Relaxed structures: Im-3m Mo(110) on P63mc AlN(10-10)

14 cells of Mo(110) on 6 of AlN(10-10), with [1-15] along [2-42-3]; the film is strained by −2.5% and −3.3% in the plane and +2.0% along its normal. The learned potential PET-MAD placed the film on the substrate, for up to three pairs of terminations. DFT then relaxed up to 6 Å on each side of the interface, with the rest of the substrate held and the rest of the film rigid, and the same atoms of each slab alone.

The interface (Al84Mo84N84), relaxed in r2SCAN+rVV10:
252
Lattice="6.2031 4.9718 0 -6.2031 9.9436 0 0 0 44.8" pbc="T T F"
N -0.002 3.088 7.18
N 3.1 3.088 7.18
N -3.103 8.06 7.18
N -0.002 8.06 7.18
N 3.1 8.06 7.18
N -0.002 13.032 7.18
Al -0.003 4.838 7.376
Al 3.099 4.838 7.376
Al -3.104 9.81 7.376
Al -0.003 9.81 7.376
Al 3.099 9.81 7.376
Al -0.003 14.782 7.376
Al -1.552 2.504 7.946
Al 1.55 2.504 7.946
Al -4.653 7.476 7.946
Al -1.552 7.476 7.946
Al 1.55 7.476 7.946
Al -1.552 12.448 7.946
N -1.553 5.576 8.009
N 1.548 5.576 8.009
N 4.65 5.576 8.009
N -4.655 10.548 8.009
N -1.553 10.548 8.009
N 1.548 10.548 8.009
N -1.552 3.065 9.819
N 1.55 3.065 9.819
N -4.654 8.037 9.819
N -1.552 8.037 9.819
N 1.55 8.037 9.819
N -1.552 13.008 9.819
Al -1.552 4.949 9.855
Al 1.55 4.949 9.855
Al 4.651 4.949 9.855
Al -4.654 9.921 9.855
Al -1.552 9.921 9.855
Al 1.55 9.921 9.855
N -0.002 0.586 10.706
Al -0.001 2.49 10.702
Al 3.1 2.489 10.702
N -3.103 5.558 10.706
N -0.002 5.558 10.706
N 3.1 5.558 10.706
Al -3.103 7.461 10.702
Al -0.001 7.461 10.702
Al 3.1 7.461 10.702
N -3.103 10.53 10.706
N -0.002 10.53 10.706
Al -0.001 12.433 10.702
N 0 3.066 12.5
N 3.102 3.066 12.5
Al 0 4.963 12.5
Al 3.102 4.963 12.5
N -3.102 8.038 12.5
N 0 8.038 12.5
N 3.102 8.038 12.5
Al -3.102 9.935 12.5
Al 0 9.935 12.5
Al 3.102 9.935 12.5
N 0 13.01 12.5
Al 0 14.907 12.5
Al 1.551 2.478 13.396
N -1.551 5.552 13.396
N 1.551 5.552 13.396
N 4.652 5.552 13.396
Al -1.551 7.449 13.396
Al 1.551 7.449 13.396
Al 4.652 7.449 13.396
N -4.652 10.524 13.396
N -1.551 10.524 13.396
N 1.551 10.524 13.396
Al -1.551 12.421 13.396
Al 1.551 12.421 13.396
N -1.551 3.066 15.186
N 1.551 3.066 15.186
Al -1.551 4.963 15.186
Al 1.551 4.963 15.186
Al 4.652 4.963 15.186
N -4.652 8.038 15.186
N -1.551 8.038 15.186
N 1.551 8.038 15.186
Al -4.652 9.935 15.186
Al -1.551 9.935 15.186
Al 1.551 9.935 15.186
N -1.551 13.01 15.186
N 0 0.58 16.082
Al 0 2.478 16.082
N -3.102 5.552 16.082
N 0 5.552 16.082
N 3.102 5.552 16.082
Al -3.102 7.449 16.082
Al 0 7.449 16.082
Al 3.102 7.449 16.082
N -3.102 10.524 16.082
N 0 10.524 16.082
Al -3.102 12.421 16.082
Al 0 12.421 16.082
N 0 3.066 17.872
N 3.102 3.066 17.872
Al 0 4.963 17.872
Al 3.102 4.963 17.872
N -3.102 8.038 17.872
N 0 8.038 17.872
N 3.102 8.038 17.872
Al -3.102 9.935 17.872
Al 0 9.935 17.872
Al 3.102 9.935 17.872
N 0 13.01 17.872
Al 0 14.907 17.872
Al 1.551 2.478 18.768
N -1.551 5.552 18.768
N 1.551 5.552 18.768
N 4.652 5.552 18.768
Al -1.551 7.449 18.768
Al 1.551 7.449 18.768
Al 4.652 7.449 18.768
N -4.652 10.524 18.768
N -1.551 10.524 18.768
N 1.551 10.524 18.768
Al -1.551 12.421 18.768
Al 1.551 12.421 18.768
N -1.55 3.07 20.552
N 1.556 3.073 20.55
Al -1.551 4.967 20.57
Al 1.548 4.97 20.569
Al 4.648 4.964 20.565
N -4.655 8.035 20.553
N -1.556 8.039 20.556
N 1.549 8.041 20.554
Al -4.651 9.934 20.555
Al -1.545 9.939 20.57
Al 1.551 9.936 20.571
N -1.546 13.009 20.556
N 0.001 0.581 21.444
Al 0.007 2.474 21.426
Al -3.109 7.446 21.442
Al 3.101 7.447 21.437
Al -0.004 7.461 21.447
N -3.102 10.529 21.448
Al -3.097 12.424 21.438
Al 0.003 12.413 21.445
N -3.1 5.55 21.489
N -0.005 5.566 21.479
N 3.094 5.556 21.473
N 0.01 10.519 21.493
N 0.026 3.109 23.192
N 3.122 3.116 23.216
N -3.133 8.049 23.214
N 3.104 8.043 23.215
N -0.013 8.051 23.229
Al -6.188 9.939 23.245
Al -3.116 9.929 23.245
N 0.005 13.027 23.227
Al 0.004 4.976 23.274
Al 3.102 4.992 23.293
Al 0.007 9.93 23.319
Al 3.094 9.916 23.287
Al -1.508 2.509 24.091
Al 1.58 2.512 24.09
N 4.688 5.601 24.089
Al -1.594 7.481 24.134
Al 1.546 7.458 24.144
N -4.649 10.579 24.064
N -1.584 10.56 24.1
Al -1.545 12.445 24.112
N -1.559 5.578 24.227
N 1.533 5.578 24.212
N 1.574 10.535 24.248
Al 1.528 12.424 24.161
Mo -2.891 5.631 26.137
Mo 4.958 5.619 26.18
Mo -0.282 5.654 26.165
Mo -4.672 10.581 26.163
Mo -1.908 10.587 26.187
Mo 2.31 5.631 26.368
Mo 0.718 10.661 26.42
Mo 0.579 3.123 26.548
Mo 3.286 3.11 26.517
Mo -0.18 13.122 26.517
Mo -1.042 8.129 26.637
Mo 4.147 8.132 26.619
Mo -3.659 8.158 26.555
Mo 1.557 8.163 26.707
Mo -0.214 1.891 28.679
Mo -1.145 4.448 28.675
Mo 1.507 4.428 28.66
Mo 4.167 4.42 28.656
Mo -1.967 6.87 28.679
Mo 0.681 6.873 28.746
Mo 3.344 6.867 28.736
Mo -5.572 9.402 28.662
Mo -2.909 9.415 28.697
Mo -3.761 11.844 28.659
Mo -1.107 11.865 28.676
Mo 1.57 11.858 28.675
Mo -0.259 9.428 28.769
Mo 2.419 9.426 28.769
Mo 3.306 3.174 30.949
Mo 0.653 3.162 30.953
Mo 2.427 5.648 30.985
Mo 5.085 5.647 30.981
Mo -2.891 5.663 30.986
Mo -0.234 5.65 30.982
Mo 1.542 8.143 30.99
Mo 4.207 8.134 30.98
Mo -3.777 8.151 30.964
Mo -1.124 8.151 30.983
Mo -4.669 10.629 30.972
Mo -2.016 10.642 30.987
Mo 0.646 10.639 30.987
Mo -0.235 13.117 30.951
Mo -0.232 1.929 33.25
Mo -1.118 4.415 33.25
Mo 1.541 4.415 33.25
Mo 4.199 4.415 33.25
Mo -2.004 6.901 33.25
Mo 0.654 6.901 33.25
Mo 3.313 6.901 33.25
Mo -5.549 9.387 33.25
Mo -2.89 9.387 33.25
Mo -0.232 9.387 33.25
Mo 2.427 9.386 33.25
Mo -3.776 11.872 33.25
Mo -1.118 11.872 33.25
Mo 1.541 11.872 33.25
Mo 0.654 3.172 35.517
Mo 3.313 3.172 35.517
Mo -2.89 5.658 35.517
Mo -0.232 5.658 35.517
Mo 2.427 5.657 35.517
Mo 5.085 5.657 35.517
Mo -3.776 8.143 35.517
Mo -1.118 8.143 35.517
Mo 1.541 8.143 35.517
Mo 4.199 8.143 35.517
Mo -4.663 10.629 35.517
Mo -2.004 10.629 35.517
Mo 0.654 10.629 35.517
Mo -0.232 13.115 35.517
Mo -0.234 1.929 37.721
Mo -1.121 4.415 37.721
Mo 1.538 4.415 37.721
Mo 4.196 4.415 37.721
Mo -2.007 6.901 37.721
Mo 0.652 6.901 37.721
Mo 3.31 6.901 37.721
Mo -5.551 9.387 37.721
Mo -2.893 9.387 37.721
Mo -0.234 9.387 37.721
Mo 2.424 9.387 37.721
Mo -3.779 11.873 37.721
Mo -1.121 11.873 37.721
Mo 1.538 11.873 37.721

The strained slab of Im-3m Mo(110) alone (Mo84), relaxed in r2SCAN+rVV10:
84
Lattice="6.2031 4.9718 0 -6.2031 9.9436 0 0 0 25.6" pbc="T T F"
Mo 0.656 3.166 7.159
Mo 3.315 3.165 7.159
Mo -2.888 5.651 7.159
Mo -0.23 5.652 7.158
Mo 2.428 5.651 7.158
Mo 5.087 5.651 7.159
Mo -3.775 8.137 7.159
Mo -1.116 8.137 7.159
Mo 1.543 8.137 7.159
Mo 4.201 8.137 7.159
Mo -4.661 10.623 7.158
Mo -2.002 10.623 7.158
Mo 0.656 10.623 7.158
Mo -0.23 13.109 7.158
Mo -0.232 1.92 9.371
Mo -1.119 4.406 9.37
Mo 1.54 4.406 9.371
Mo 4.198 4.406 9.371
Mo -2.004 6.892 9.37
Mo 0.654 6.892 9.37
Mo 3.312 6.892 9.37
Mo -5.549 9.378 9.37
Mo -2.891 9.378 9.37
Mo -0.232 9.378 9.37
Mo 2.426 9.378 9.371
Mo -3.777 11.863 9.371
Mo -1.118 11.863 9.37
Mo 1.54 11.864 9.37
Mo 0.655 3.164 11.648
Mo 3.313 3.164 11.648
Mo -2.89 5.65 11.649
Mo -0.232 5.65 11.649
Mo 2.427 5.65 11.649
Mo 5.085 5.65 11.649
Mo -3.776 8.136 11.648
Mo -1.118 8.136 11.648
Mo 1.541 8.136 11.648
Mo 4.199 8.136 11.648
Mo -4.662 10.622 11.649
Mo -2.004 10.622 11.649
Mo 0.655 10.622 11.649
Mo -0.232 13.107 11.648
Mo -0.231 1.922 13.929
Mo -1.117 4.407 13.929
Mo 1.541 4.407 13.929
Mo 4.2 4.407 13.929
Mo -2.003 6.893 13.929
Mo 0.655 6.893 13.929
Mo 3.314 6.893 13.929
Mo -5.548 9.379 13.929
Mo -2.89 9.379 13.929
Mo -0.231 9.379 13.929
Mo 2.427 9.379 13.929
Mo -3.776 11.865 13.929
Mo -1.117 11.865 13.929
Mo 1.541 11.865 13.929
Mo 0.655 3.164 16.196
Mo 3.313 3.164 16.196
Mo -2.89 5.65 16.196
Mo -0.231 5.65 16.196
Mo 2.427 5.65 16.196
Mo 5.086 5.65 16.196
Mo -3.776 8.136 16.196
Mo -1.117 8.136 16.196
Mo 1.541 8.136 16.196
Mo 4.199 8.136 16.196
Mo -4.662 10.622 16.196
Mo -2.004 10.622 16.196
Mo 0.655 10.622 16.196
Mo -0.231 13.108 16.196
Mo -0.234 1.922 18.4
Mo -1.12 4.408 18.4
Mo 1.538 4.407 18.4
Mo 4.197 4.407 18.4
Mo -2.006 6.893 18.4
Mo 0.652 6.893 18.4
Mo 3.311 6.893 18.4
Mo -5.551 9.379 18.4
Mo -2.892 9.379 18.4
Mo -0.234 9.379 18.4
Mo 2.425 9.379 18.4
Mo -3.779 11.865 18.4
Mo -1.12 11.865 18.4
Mo 1.538 11.865 18.4
